Relaxed point defects in Sb2O5 (C2221)

Each is one defect in a periodic cell, named by the atoms that it adds and removes. Nearby atoms may have rearranged, and its site needn't be the most stable one. Unless it was free, the lattice is the bulk crystal's, which may come from another functional.

One O vacancy (O59Sb24, charge +2), loosely relaxed in r2SCAN:
83
Lattice="0 0 9.5563 -7.6767 -7.3632 0 7.6767 -7.3632 0" pbc="T T T"
O -1.735 -11.806 0.03
O -4.299 -7.348 0.012
O 0.728 -7.316 0.016
O 0.8 -4.407 0.035
O 0.82 -12.968 0.064
O 3.484 -5.659 0.213
O -4.217 -4.528 0.223
O -1.809 -5.688 0.436
Sb -5.318 -6.106 1.017
Sb -2.442 -4.007 1.132
Sb -0.077 -11.59 1.168
Sb -0.05 -6.078 1.241
Sb 5.074 -6.11 1.208
Sb 2.531 -4.252 1.176
O -0.981 -13.014 2.159
O 1.545 -5.595 2.199
O 1.707 -11.876 2.291
O 4.23 -4.447 2.347
O -0.871 -10.298 2.437
O -0.811 -7.36 2.434
O 4.308 -7.421 2.386
O -5.803 -7.268 2.418
O -0.885 -4.406 2.372
O 1.685 -2.886 2.401
O 4.236 -10.457 2.499
O 1.564 -9.158 2.596
O -3.502 -9.099 2.577
O -1.052 -1.777 2.559
Sb -2.556 -10.496 3.584
Sb 2.511 -10.524 3.612
Sb -5.075 -8.651 3.579
Sb -0.005 -8.639 3.607
Sb 5.11 -8.622 3.644
Sb 0.011 -3.073 3.591
O 0.958 -1.64 4.519
O -1.593 -9.114 4.582
O 3.509 -9.139 4.566
O -4.25 -10.29 4.729
O -1.68 -11.818 4.824
O 0.866 -10.312 4.77
O -4.288 -7.36 4.751
O 0.809 -7.374 4.79
O 5.927 -7.35 4.792
O -4.224 -4.493 4.773
O 0.867 -4.404 4.811
O -1.677 -2.9 4.766
O 0.996 -12.997 5
O -1.578 -5.627 4.973
O 3.539 -5.649 4.959
Sb 2.57 -4.274 5.94
Sb 0.003 -11.644 5.997
Sb -5.078 -6.103 5.96
Sb 0.004 -6.095 5.969
Sb 5.12 -6.075 5.976
Sb -2.54 -4.252 5.971
O -0.967 -13.017 6.984
O -3.509 -5.624 6.972
O 1.588 -5.617 6.957
O 1.727 -11.792 7.145
O 4.289 -7.372 7.133
O -0.865 -4.437 7.147
O 4.254 -4.435 7.11
O 1.738 -2.901 7.143
O -0.832 -10.297 7.215
O 4.253 -10.302 7.22
O -0.797 -7.353 7.171
O -5.855 -7.345 7.189
O -0.952 -1.701 7.312
O -3.457 -9.062 7.361
O 1.638 -9.029 7.437
Sb -2.539 -10.482 8.344
Sb -5.057 -8.655 8.331
Sb 5.134 -8.611 8.307
Sb 0.07 -3.069 8.269
Sb 2.552 -10.465 8.37
Sb -0.002 -8.616 8.366
O 1.009 -1.695 9.3
O 3.648 -9.242 9.428
O -1.567 -9.12 9.366
O -1.589 -2.844 9.45
O -4.254 -10.296 9.484
O 0.888 -10.283 9.544
O 5.871 -7.354 9.54

One O vacancy (O59Sb24, charge +1, atomic moments summing to 0.7 μB), loosely relaxed in r2SCAN:
83
Lattice="0 0 9.5563 -7.6767 -7.3632 0 7.6767 -7.3632 0" pbc="T T T"
O -1.688 -11.819 0.037
O 0.719 -7.34 0.021
O 0.802 -4.43 0.035
O -4.204 -4.42 0.096
O 0.993 -13.004 0.209
O 3.503 -5.667 0.209
O -1.783 -5.687 0.378
Sb -2.493 -4.048 1.122
Sb 0.004 -11.633 1.197
Sb -5.097 -6.118 1.181
Sb -0.058 -6.083 1.228
Sb 5.109 -6.099 1.19
Sb 2.534 -4.273 1.178
O -0.97 -13.017 2.18
O 1.543 -5.623 2.189
O 4.236 -4.453 2.34
O 1.71 -11.794 2.373
O -0.862 -10.305 2.431
O -5.902 -7.38 2.397
O 4.335 -7.403 2.371
O -0.837 -7.35 2.429
O -0.905 -4.421 2.362
O 1.68 -2.93 2.413
O 4.233 -10.379 2.476
O -3.525 -9.101 2.581
O 1.572 -9.079 2.619
O -1.01 -1.768 2.567
Sb -2.559 -10.493 3.566
Sb 2.512 -10.463 3.625
Sb -5.104 -8.662 3.59
Sb -0.027 -8.631 3.6
Sb 5.128 -8.623 3.614
Sb 0.005 -3.101 3.59
O -1.615 -9.105 4.573
O 3.53 -9.096 4.576
O 0.956 -1.703 4.558
O -4.253 -10.302 4.725
O -4.314 -7.348 4.742
O -1.684 -11.807 4.816
O 0.855 -10.278 4.779
O 0.777 -7.368 4.793
O 5.932 -7.35 4.777
O -4.23 -4.459 4.775
O 0.86 -4.433 4.813
O -1.683 -2.912 4.751
O 0.98 -12.991 4.989
O 3.531 -5.651 4.955
O -1.59 -5.629 4.983
Sb 2.565 -4.279 5.946
Sb 0.004 -11.629 5.991
Sb -5.101 -6.092 5.96
Sb -0.01 -6.097 5.985
Sb 5.126 -6.07 5.955
Sb -2.556 -4.246 5.969
O -0.966 -13.011 6.969
O -3.525 -5.621 6.963
O 1.585 -5.629 6.961
O 1.712 -11.78 7.13
O 4.309 -7.356 7.122
O 4.253 -4.452 7.112
O -0.877 -4.441 7.148
O -0.855 -10.299 7.216
O 4.257 -10.277 7.195
O -5.875 -7.36 7.162
O -0.805 -7.358 7.187
O 1.721 -2.92 7.154
O -0.949 -1.708 7.317
O -3.489 -9.109 7.354
O 1.606 -9.038 7.416
Sb -5.074 -8.644 8.334
Sb 5.14 -8.597 8.304
Sb 0.052 -3.082 8.288
Sb -2.552 -10.5 8.361
Sb 2.562 -10.446 8.363
Sb -0.019 -8.639 8.374
O 1 -1.72 9.308
O -1.599 -9.113 9.363
O 3.609 -9.127 9.37
O -4.26 -10.323 9.493
O 0.879 -10.29 9.533
O -4.282 -7.383 9.539
O 5.908 -7.343 9.525
O -1.612 -2.851 9.467

One Sb vacancy (O60Sb23, charge -5), loosely relaxed in r2SCAN:
83
Lattice="0 0 9.5563 -7.6767 -7.3632 0 7.6767 -7.3632 0" pbc="T T T"
O -4.29 -10.288 0.019
O 0.892 -4.444 0.061
O -4.303 -7.384 0.208
O -1.569 -5.635 0.168
O 3.586 -5.656 0.294
Sb 5.365 -5.974 1.146
Sb -2.615 -4.294 1.134
Sb 0 -6.086 1.194
Sb -5.365 -5.977 1.242
Sb 2.615 -4.293 1.254
O -3.585 -5.659 2.094
O 4.3 -7.384 2.177
O 1.569 -5.635 2.22
O -0.892 -4.444 2.327
O -1.027 -13.214 2.434
O 1.743 -11.827 2.442
O 4.289 -10.29 2.368
O -0.793 -7.318 2.406
O 4.219 -4.368 2.436
O 1.664 -2.942 2.445
O -0.956 -10.179 2.508
O -5.981 -7.36 2.473
O -3.568 -9.019 2.647
O 1.611 -9.018 2.645
O -0.943 -1.723 2.595
Sb 5.078 -8.55 3.43
Sb 2.545 -10.501 3.511
Sb -0.077 -8.726 3.534
Sb -2.529 -10.401 3.584
Sb -5.156 -8.61 3.618
Sb -0.026 -3.127 3.583
O 3.572 -9.134 4.5
O 0.944 -1.767 4.612
O 0.869 -10.311 4.749
O -1.638 -9.016 4.693
O 0.736 -7.402 4.726
O -1.68 -2.96 4.726
O -4.277 -10.268 4.764
O 5.822 -7.421 4.795
O -4.343 -7.343 4.812
O 0.853 -4.464 4.811
O -4.217 -4.438 4.844
O -1.728 -11.769 4.866
O 0.964 -13.047 5.024
O -1.59 -5.665 5.005
O 3.484 -5.648 4.966
Sb 5.105 -6.053 5.933
Sb 0 -11.623 5.972
Sb 0 -6.168 5.972
Sb -5.105 -6.053 6.013
Sb -2.545 -4.245 5.973
Sb 2.545 -4.245 5.972
O -0.963 -13.048 6.92
O 1.591 -5.664 6.94
O -3.483 -5.647 6.979
O 1.729 -11.768 7.077
O 4.343 -7.336 7.14
O -0.852 -4.462 7.133
O 4.218 -4.436 7.099
O -0.87 -10.31 7.194
O 4.275 -10.268 7.18
O -5.828 -7.411 7.159
O -0.736 -7.4 7.22
O 1.679 -2.959 7.219
O 1.638 -9.015 7.252
O -0.946 -1.766 7.334
O -3.573 -9.133 7.443
Sb 5.155 -8.608 8.328
Sb -2.545 -10.5 8.432
Sb 2.529 -10.401 8.361
Sb 0.077 -8.725 8.411
Sb 0.023 -3.126 8.363
Sb -5.079 -8.551 8.513
O -1.612 -9.018 9.299
O 3.566 -9.018 9.299
O 0.941 -1.721 9.349
O 0.955 -10.178 9.436
O 1.016 -13.212 9.521
O -1.741 -11.83 9.496
O 5.982 -7.363 9.477
O 0.794 -7.319 9.539
O -4.219 -4.37 9.509
O -1.666 -2.943 9.501

One Sb vacancy (O60Sb23, charge -4, atomic moments summing to 0.9 μB), loosely relaxed in r2SCAN:
83
Lattice="0 0 9.5563 -7.6767 -7.3632 0 7.6767 -7.3632 0" pbc="T T T"
O -4.291 -10.278 0.021
O -4.313 -4.397 0.002
O 0.893 -4.453 0.066
O -4.46 -7.291 0.167
O -1.588 -5.648 0.176
O 0.716 -13.215 0.301
O 3.591 -5.666 0.265
Sb 5.396 -5.959 1.046
Sb -2.635 -4.309 1.137
Sb 0 -6.083 1.194
Sb -5.397 -5.959 1.344
Sb 2.634 -4.31 1.252
O -0.717 -13.219 2.09
O -3.592 -5.665 2.124
O 4.46 -7.291 2.223
O 1.587 -5.649 2.213
O -0.893 -4.453 2.323
O 4.289 -10.277 2.368
O -0.79 -7.317 2.406
O 4.312 -4.399 2.387
O 1.739 -11.809 2.501
O -0.931 -10.179 2.507
O -5.968 -7.366 2.539
O 1.699 -2.968 2.454
O -3.57 -9.027 2.64
O -0.908 -1.74 2.58
O 1.632 -9.008 2.655
Sb 5.127 -8.578 3.438
Sb 2.558 -10.473 3.546
Sb -0.064 -8.716 3.533
Sb -2.51 -10.392 3.574
Sb -0.007 -3.152 3.576
Sb -5.138 -8.637 3.657
O 3.599 -9.092 4.502
O 0.95 -1.796 4.621
O -1.631 -9.015 4.687
O 0.747 -7.4 4.728
O 5.884 -7.355 4.716
O -1.676 -2.96 4.716
O -1.698 -11.794 4.811
O -4.262 -10.285 4.757
O 0.885 -10.294 4.771
O 0.858 -4.479 4.811
O -4.349 -7.379 4.875
O -4.221 -4.419 4.862
O 0.972 -13.036 5.032
O -1.591 -5.666 5.002
O 3.489 -5.644 4.956
Sb 5.114 -6.058 5.909
Sb 0 -11.614 5.973
Sb 0 -6.174 5.972
Sb -5.114 -6.058 6.037
Sb -2.542 -4.254 5.973
Sb 2.542 -4.254 5.973
O -0.972 -13.036 6.915
O 1.591 -5.667 6.943
O -3.489 -5.644 6.989
O 1.698 -11.794 7.135
O 4.349 -7.379 7.07
O -0.857 -4.478 7.134
O 4.222 -4.419 7.083
O -0.887 -10.294 7.175
O 4.26 -10.284 7.189
O -5.883 -7.355 7.229
O -0.749 -7.399 7.217
O 1.674 -2.961 7.229
O 1.629 -9.014 7.257
O -0.95 -1.796 7.324
O -3.6 -9.093 7.443
Sb 5.138 -8.637 8.288
Sb -2.559 -10.474 8.399
Sb 2.509 -10.39 8.372
Sb 0.063 -8.715 8.411
Sb 0.007 -3.152 8.369
Sb -5.126 -8.578 8.508
O -1.633 -9.008 9.289
O 3.568 -9.025 9.304
O -1.739 -11.809 9.445
O 0.929 -10.176 9.439
O 5.968 -7.366 9.407
O 0.907 -1.738 9.363
O 0.79 -7.317 9.538
O -1.7 -2.967 9.49

One interstitial O atom (O61Sb24, charge -2), loosely relaxed in r2SCAN:
85
Lattice="0 0 9.5563 -7.6767 -7.3632 0 7.6767 -7.3632 0" pbc="T T T"
O -4.259 -10.388 0.011
O 5.955 -7.386 0.004
O 0.869 -4.509 0.014
O -1.691 -11.808 0.06
O -4.265 -4.273 0.09
O 3.548 -5.728 0.212
O -1.605 -5.628 0.176
O 0.949 -12.972 0.251
Sb 0.011 -11.588 1.228
O -5.142 -8.142 1.203
Sb -5.115 -6.132 1.204
Sb -0.044 -6.106 1.187
Sb 5.162 -6.105 1.197
Sb 2.558 -4.358 1.194
Sb -2.567 -4.222 1.157
O -3.497 -5.602 2.143
O -0.951 -12.994 2.207
O 1.572 -5.733 2.171
O 1.708 -11.637 2.298
O -0.865 -4.445 2.324
O 4.28 -10.248 2.427
O -0.836 -7.388 2.38
O 4.387 -7.383 2.395
O 4.251 -4.509 2.371
O 1.701 -3.031 2.383
O -0.899 -10.305 2.47
O 1.58 -9.009 2.647
O -0.928 -1.75 2.568
O -3.457 -9.156 2.669
O -5.883 -6.692 2.931
Sb -5.161 -8.454 3.267
Sb 2.561 -10.424 3.584
Sb -0.063 -8.672 3.586
Sb 5.171 -8.661 3.582
Sb 0.056 -3.14 3.55
Sb -2.611 -10.541 3.687
O 1.059 -1.717 4.413
O -1.589 -9.157 4.646
O 3.57 -9.072 4.581
O -1.655 -2.942 4.713
O -4.243 -10.428 4.79
O 0.87 -10.308 4.761
O -4.283 -7.578 4.81
O 0.723 -7.39 4.77
O 5.965 -7.392 4.783
O 0.855 -4.49 4.789
O -4.268 -4.426 4.751
O -1.639 -11.859 4.855
O -1.619 -5.65 4.921
O 3.559 -5.749 5.017
O 0.975 -13.043 5.09
Sb -2.618 -4.266 5.895
Sb -5.117 -6.322 5.975
Sb -0.063 -6.116 5.956
Sb 5.18 -6.114 5.985
Sb 2.557 -4.349 5.968
Sb 0.059 -11.629 6.051
O 1.559 -5.751 6.921
O -3.534 -5.676 6.861
O -0.942 -13.012 7.023
O -0.92 -4.499 7.087
O 4.26 -4.486 7.149
O 1.68 -3.066 7.142
O 1.709 -11.788 7.195
O -0.906 -10.304 7.229
O 4.246 -10.306 7.182
O -5.95 -7.557 7.163
O -0.848 -7.394 7.158
O 4.395 -7.388 7.172
O -0.971 -1.796 7.292
O 1.548 -9.073 7.363
O -3.625 -9.08 7.534
Sb 0.053 -3.18 8.25
Sb -2.617 -10.503 8.392
Sb 2.558 -10.423 8.361
Sb -0.055 -8.662 8.359
Sb 5.183 -8.67 8.354
Sb -5.071 -8.452 8.693
O -4.318 -6.708 9.05
O 3.539 -9.006 9.294
O 0.896 -1.796 9.268
O -1.633 -9.111 9.374
O 0.837 -10.251 9.516
O 0.73 -7.385 9.546
O -1.658 -2.94 9.47

One interstitial O atom (O61Sb24, charge -1, atomic moments summing to 0.9 μB), loosely relaxed in r2SCAN:
85
Lattice="0 0 9.5563 -7.6767 -7.3632 0 7.6767 -7.3632 0" pbc="T T T"
O -1.692 -11.809 0.046
O 5.933 -7.383 0.004
O 0.869 -4.483 0.024
O -4.262 -4.349 0.075
O 0.961 -12.994 0.223
O 3.539 -5.688 0.205
O -1.597 -5.635 0.196
Sb 0.001 -11.604 1.208
O -5.123 -8.082 1.191
Sb -5.117 -6.093 1.2
Sb -0.021 -6.104 1.192
Sb 5.141 -6.104 1.195
Sb 2.559 -4.318 1.194
Sb -2.559 -4.239 1.179
O -0.959 -12.999 2.191
O 1.581 -5.689 2.182
O -3.515 -5.627 2.169
O 1.705 -11.71 2.313
O -0.865 -4.444 2.341
O 4.266 -10.273 2.428
O -0.815 -7.383 2.383
O 4.363 -7.38 2.392
O 4.25 -4.482 2.363
O 1.697 -2.974 2.391
O -0.886 -10.309 2.457
O 1.584 -9.052 2.628
O -0.944 -1.747 2.582
O -3.454 -9.131 2.657
O -6.03 -6.87 2.827
Sb -5.142 -8.531 3.375
Sb 2.559 -10.451 3.587
Sb -0.043 -8.668 3.582
Sb 5.149 -8.655 3.585
Sb 0.033 -3.13 3.572
Sb -2.589 -10.53 3.664
O 1.036 -1.731 4.481
O -1.579 -9.149 4.631
O 3.553 -9.09 4.58
O -1.673 -2.943 4.726
O -1.655 -11.854 4.842
O -4.249 -10.376 4.763
O 0.873 -10.317 4.753
O -4.293 -7.486 4.787
O 0.748 -7.389 4.769
O 5.94 -7.386 4.783
O 0.86 -4.471 4.798
O -4.263 -4.446 4.777
O -1.612 -5.656 4.945
O 0.973 -13.04 5.04
O 3.548 -5.703 5.009
Sb -2.597 -4.273 5.925
Sb 0.038 -11.636 6.02
Sb -5.117 -6.235 5.973
Sb -0.036 -6.114 5.958
Sb 5.153 -6.113 5.985
Sb 2.558 -4.304 5.971
O -3.532 -5.675 6.908
O 1.57 -5.705 6.934
O -0.948 -13.019 6.999
O -0.905 -4.493 7.101
O 4.258 -4.47 7.143
O 1.704 -11.809 7.167
O -0.888 -10.306 7.217
O 4.243 -10.317 7.189
O -5.939 -7.475 7.174
O -0.823 -7.387 7.16
O 4.369 -7.388 7.174
O 1.688 -3.014 7.177
O -0.98 -1.787 7.311
O 1.564 -9.092 7.364
O -3.597 -9.095 7.464
Sb 0.03 -3.168 8.278
Sb -2.592 -10.494 8.371
Sb 2.559 -10.452 8.358
Sb -0.032 -8.656 8.358
Sb 5.16 -8.668 8.36
Sb -5.091 -8.53 8.576
O -4.187 -6.878 9.136
O 3.534 -9.051 9.315
O 0.895 -1.771 9.285
O -1.616 -9.109 9.361
O 0.85 -10.275 9.515
O -1.673 -2.945 9.486
O -4.255 -10.338 9.554
O 0.754 -7.382 9.551

One interstitial Sb atom (O60Sb25, charge +5), loosely relaxed in r2SCAN:
85
Lattice="0 0 9.5563 -7.6767 -7.3632 0 7.6767 -7.3632 0" pbc="T T T"
O 0.795 -7.323 0.037
O -4.291 -4.482 0.045
O 0.865 -13.174 0.109
O -1.668 -11.835 0.058
O 0.878 -4.27 0.104
O 3.557 -5.58 0.242
O -1.538 -5.545 0.169
Sb -5.052 -6.1 1.226
Sb -2.546 -4.241 1.207
Sb -0.043 -11.545 1.268
Sb -0.03 -6.095 1.26
Sb 5.097 -5.995 1.306
Sb 2.553 -4.233 1.259
O -0.894 -13.046 2.176
O -3.478 -5.638 2.205
O 1.577 -5.619 2.202
O 1.683 -11.864 2.254
O 4.375 -7.436 2.285
O 4.252 -10.281 2.396
O -0.846 -7.371 2.422
O -5.905 -7.35 2.379
O -0.878 -4.422 2.37
O 4.262 -4.42 2.429
O 1.686 -2.882 2.441
O -0.927 -10.303 2.507
O 1.509 -9.146 2.519
O -0.965 -1.716 2.597
O -3.528 -9.062 2.684
Sb 2.565 -10.436 3.514
Sb -5.156 -8.63 3.611
Sb -0.012 -8.622 3.606
Sb 5.129 -8.631 3.595
Sb -0.012 -3.1 3.603
Sb -2.591 -10.439 3.696
O 3.5 -9.057 4.522
O 0.937 -1.712 4.606
O 0.901 -10.3 4.705
O -1.535 -9.146 4.69
O -4.277 -10.279 4.814
O 0.825 -7.366 4.784
O 5.879 -7.352 4.829
O -4.285 -4.419 4.779
O 0.855 -4.419 4.84
O -1.712 -2.883 4.765
O -4.4 -7.437 4.921
O 0.876 -13.041 5.022
O -1.707 -11.867 4.954
O -1.597 -5.622 5.006
O 3.454 -5.638 5.005
Sb 0.02 -11.549 5.939
Sb -5.12 -5.994 5.901
Sb -2.576 -4.236 5.947
Sb 0.011 -6.094 5.95
Sb 5.026 -6.103 5.984
Sb 2.524 -4.24 6.003
O -3.579 -5.582 6.965
O 1.516 -5.542 7.044
O -0.886 -13.178 7.095
O -0.9 -4.273 7.102
O 1.645 -11.84 7.15
O -0.852 -10.371 7.231
O 4.224 -10.256 7.219
O -0.809 -7.324 7.174
O 4.254 -7.324 7.246
O 4.27 -4.48 7.162
O -3.46 -9.122 7.326
O -5.985 -7.276 7.307
O 1.691 -2.828 7.3
O 1.558 -9.12 7.403
O -0.902 -1.386 7.503
Sb -0.011 -14.447 8.384
Sb -2.51 -10.508 8.363
Sb 2.493 -10.51 8.399
Sb -4.958 -8.693 8.404
Sb 4.936 -8.696 8.363
Sb -0.005 -8.56 8.383
Sb -0.012 -3.114 8.381
O 0.881 -1.382 9.266
O -1.573 -9.118 9.358
O 3.438 -9.124 9.441
O 0.831 -10.369 9.53
O -4.245 -10.252 9.544
O -4.278 -7.322 9.523
O 5.961 -7.276 9.456
O -1.714 -2.831 9.464

One interstitial Sb atom (O60Sb25, charge +3), loosely relaxed in r2SCAN:
85
Lattice="0 0 9.5563 -7.6767 -7.3632 0 7.6767 -7.3632 0" pbc="T T T"
O -1.641 -11.868 0.04
O 0.832 -10.338 0.001
O -4.298 -7.333 0.009
O 0.791 -7.342 0.023
O -4.255 -4.47 0.081
O 0.871 -4.329 0.083
O -1.558 -5.569 0.198
O 3.531 -5.591 0.232
O 0.994 -13.029 0.283
Sb -0.014 -6.09 1.23
Sb -2.533 -4.223 1.224
Sb 2.547 -4.232 1.24
Sb -0.005 -11.579 1.295
Sb -5.021 -6.081 1.276
Sb 5.069 -6.033 1.294
O -0.938 -13.045 2.19
O 1.579 -5.619 2.202
O -3.446 -5.618 2.251
O 1.709 -11.813 2.374
O 4.25 -10.265 2.432
O -5.903 -7.35 2.392
O -0.828 -7.352 2.41
O 4.307 -7.376 2.395
O -0.863 -4.408 2.373
O 4.252 -4.406 2.388
O 1.678 -2.884 2.433
O -0.902 -10.281 2.477
O -3.54 -9.064 2.625
O 1.544 -9.093 2.573
O -0.974 -1.705 2.601
Sb -2.584 -10.42 3.641
Sb 2.56 -10.424 3.57
Sb -5.142 -8.63 3.604
Sb -0.012 -8.601 3.605
Sb 5.115 -8.632 3.599
Sb -0.013 -3.083 3.604
O -1.571 -9.086 4.636
O 3.512 -9.06 4.58
O 0.944 -1.697 4.599
O 0.877 -10.283 4.732
O -1.733 -11.813 4.834
O -4.277 -10.262 4.777
O -4.33 -7.373 4.806
O 5.875 -7.351 4.81
O 0.81 -7.348 4.793
O -4.273 -4.407 4.821
O 0.841 -4.403 4.839
O -1.705 -2.883 4.774
O 0.92 -13.046 5.012
O -1.598 -5.621 5.005
O 3.421 -5.614 4.961
Sb -0.019 -11.585 5.912
Sb 4.995 -6.084 5.931
Sb -5.091 -6.038 5.916
Sb -0.002 -6.087 5.976
Sb -2.568 -4.236 5.967
Sb 2.513 -4.218 5.99
O -1.016 -13.036 6.92
O -3.553 -5.593 6.975
O 1.538 -5.567 7.014
O 4.234 -4.466 7.13
O -0.893 -4.329 7.125
O 1.618 -11.878 7.169
O -0.85 -10.342 7.205
O 4.206 -10.282 7.234
O -5.825 -7.36 7.222
O -0.802 -7.34 7.186
O 4.274 -7.336 7.201
O -3.435 -9.14 7.338
O 1.697 -2.863 7.267
O 1.564 -9.142 7.399
O -0.962 -1.508 7.519
Sb -0.013 -14.37 8.388
Sb -2.497 -10.539 8.354
Sb 2.479 -10.545 8.408
Sb -4.942 -8.697 8.404
Sb 4.916 -8.698 8.367
Sb -0.004 -8.601 8.382
Sb -0.013 -3.102 8.384
O 0.936 -1.506 9.252
O -1.578 -9.135 9.357
O 3.408 -9.141 9.428
O -4.227 -10.277 9.532
O 5.806 -7.358 9.544
O -1.723 -2.868 9.501

One interstitial Sb atom (O60Sb25, charge +4, atomic moments summing to 0.9 μB), loosely relaxed in r2SCAN:
85
Lattice="0 0 9.5563 -7.6767 -7.3632 0 7.6767 -7.3632 0" pbc="T T T"
O -1.656 -11.854 0.05
O 0.789 -7.334 0.029
O -4.277 -4.474 0.062
O 0.875 -4.298 0.096
O 0.917 -13.119 0.187
O -1.547 -5.554 0.179
O 3.547 -5.585 0.237
Sb -5.036 -6.093 1.245
Sb -0.024 -6.092 1.243
Sb -2.541 -4.233 1.214
Sb -0.024 -11.567 1.277
Sb 5.088 -6.012 1.299
Sb 2.55 -4.236 1.252
O -0.917 -13.043 2.192
O -3.461 -5.631 2.223
O 1.578 -5.625 2.201
O 1.697 -11.843 2.304
O 4.344 -7.414 2.327
O 4.249 -10.274 2.413
O -5.897 -7.354 2.384
O -0.837 -7.36 2.417
O -0.871 -4.413 2.369
O 4.258 -4.416 2.409
O 1.684 -2.885 2.439
O -0.913 -10.296 2.491
O 1.527 -9.12 2.544
O -0.969 -1.709 2.6
O -3.529 -9.064 2.657
Sb 2.561 -10.433 3.539
Sb -5.145 -8.633 3.61
Sb -0.01 -8.612 3.605
Sb 5.121 -8.633 3.595
Sb -0.013 -3.091 3.604
Sb -2.584 -10.432 3.669
O 3.505 -9.061 4.549
O 0.942 -1.706 4.603
O 0.89 -10.295 4.717
O -1.548 -9.12 4.665
O -4.275 -10.272 4.795
O 0.817 -7.358 4.79
O 5.872 -7.353 4.821
O -4.28 -4.417 4.797
O 0.849 -4.411 4.84
O -1.71 -2.885 4.768
O -1.721 -11.843 4.905
O -4.368 -7.413 4.877
O 0.895 -13.043 5.013
O -1.598 -5.624 5.006
O 3.438 -5.628 4.987
Sb 0.002 -11.569 5.931
Sb -5.11 -6.013 5.907
Sb 0.003 -6.091 5.965
Sb 5.014 -6.094 5.963
Sb -2.573 -4.237 5.955
Sb 2.518 -4.23 5.997
O -0.938 -13.12 7.02
O -3.569 -5.585 6.97
O 1.525 -5.552 7.031
O 4.255 -4.473 7.147
O -0.898 -4.297 7.111
O 1.634 -11.855 7.157
O -0.854 -10.357 7.222
O 4.217 -10.264 7.225
O -0.809 -7.334 7.179
O 4.255 -7.323 7.229
O -3.447 -9.127 7.332
O -5.922 -7.302 7.278
O 1.697 -2.842 7.287
O 1.557 -9.13 7.399
O -0.925 -1.426 7.514
Sb -0.011 -14.416 8.383
Sb -2.509 -10.522 8.362
Sb 2.487 -10.523 8.402
Sb -4.949 -8.692 8.405
Sb 4.926 -8.692 8.362
Sb -0.01 -8.583 8.381
Sb -0.012 -3.107 8.383
O 0.901 -1.425 9.255
O -1.578 -9.128 9.363
O 3.423 -9.127 9.434
O 0.833 -10.357 9.542
O -4.24 -10.263 9.54
O -4.277 -7.323 9.538
O 5.901 -7.304 9.489
O -1.722 -2.845 9.478

O in place of one Sb atom (O61Sb23, charge +1, atomic moments summing to 1.7 μB), loosely relaxed in r2SCAN:
84
Lattice="0 0 9.5563 -7.6767 -7.3632 0 7.6767 -7.3632 0" pbc="T T T"
O 0.824 -4.415 0.045
O -4.431 -7.26 0.051
O -4.262 -4.447 0.088
O -1.604 -5.629 0.201
O 3.354 -5.636 0.153
O 0.772 -13.158 0.388
Sb 5.031 -6.017 1.011
O -0.007 -12.396 1.191
Sb -0.013 -6.088 1.196
Sb -2.511 -4.206 1.189
Sb 2.492 -4.212 1.197
Sb -5.049 -6.021 1.364
O -0.791 -13.156 1.992
O -3.373 -5.637 2.232
O 1.575 -5.625 2.188
O 4.417 -7.256 2.329
O -0.848 -4.415 2.342
O 4.242 -4.447 2.295
O 1.901 -11.893 2.425
O 4.29 -10.244 2.396
O -0.775 -7.346 2.414
O 1.599 -9.152 2.525
O -5.911 -7.329 2.454
O 1.672 -2.91 2.464
O -0.981 -10.167 2.638
O -3.582 -9.073 2.647
O -0.944 -1.707 2.585
Sb 5.124 -8.596 3.522
Sb -2.659 -10.497 3.604
Sb 2.592 -10.487 3.567
Sb -5.159 -8.62 3.649
Sb 0.047 -8.644 3.553
Sb -0.02 -3.102 3.606
O 3.518 -9.028 4.497
O -1.57 -9.12 4.591
O 0.926 -1.718 4.615
O 0.898 -10.271 4.74
O 5.903 -7.325 4.723
O -1.709 -2.928 4.724
O -1.714 -11.808 4.785
O -4.293 -10.273 4.78
O -4.342 -7.357 4.833
O 0.807 -7.404 4.801
O -4.228 -4.41 4.844
O 0.849 -4.443 4.823
O 0.972 -12.976 5.002
O -1.591 -5.671 4.975
O 3.506 -5.609 4.952
Sb 5.108 -6.06 5.928
Sb -0.009 -11.59 5.972
Sb -5.125 -6.061 6.011
Sb -0.009 -6.118 5.972
Sb -2.539 -4.272 5.953
Sb 2.522 -4.272 5.987
O -0.991 -12.975 6.942
O 1.572 -5.668 6.969
O -3.523 -5.611 6.988
O -0.826 -7.403 7.141
O 4.323 -7.354 7.107
O -0.869 -4.444 7.122
O 4.211 -4.407 7.096
O 1.697 -11.805 7.154
O -0.915 -10.272 7.206
O 4.273 -10.272 7.159
O -5.918 -7.324 7.219
O 1.688 -2.927 7.216
O -0.946 -1.722 7.321
O 1.547 -9.118 7.354
O -3.536 -9.028 7.444
Sb 2.642 -10.493 8.338
Sb 5.141 -8.618 8.288
Sb 0 -3.101 8.337
Sb -2.611 -10.485 8.376
Sb -5.143 -8.6 8.417
Sb -0.073 -8.641 8.393
O 0.964 -10.158 9.306
O 3.564 -9.07 9.293
O -1.626 -9.144 9.415
O 0.923 -1.704 9.353
O -1.914 -11.886 9.517
O -4.314 -10.247 9.543
O 0.75 -7.341 9.528
O 5.894 -7.329 9.483
O -1.692 -2.908 9.475
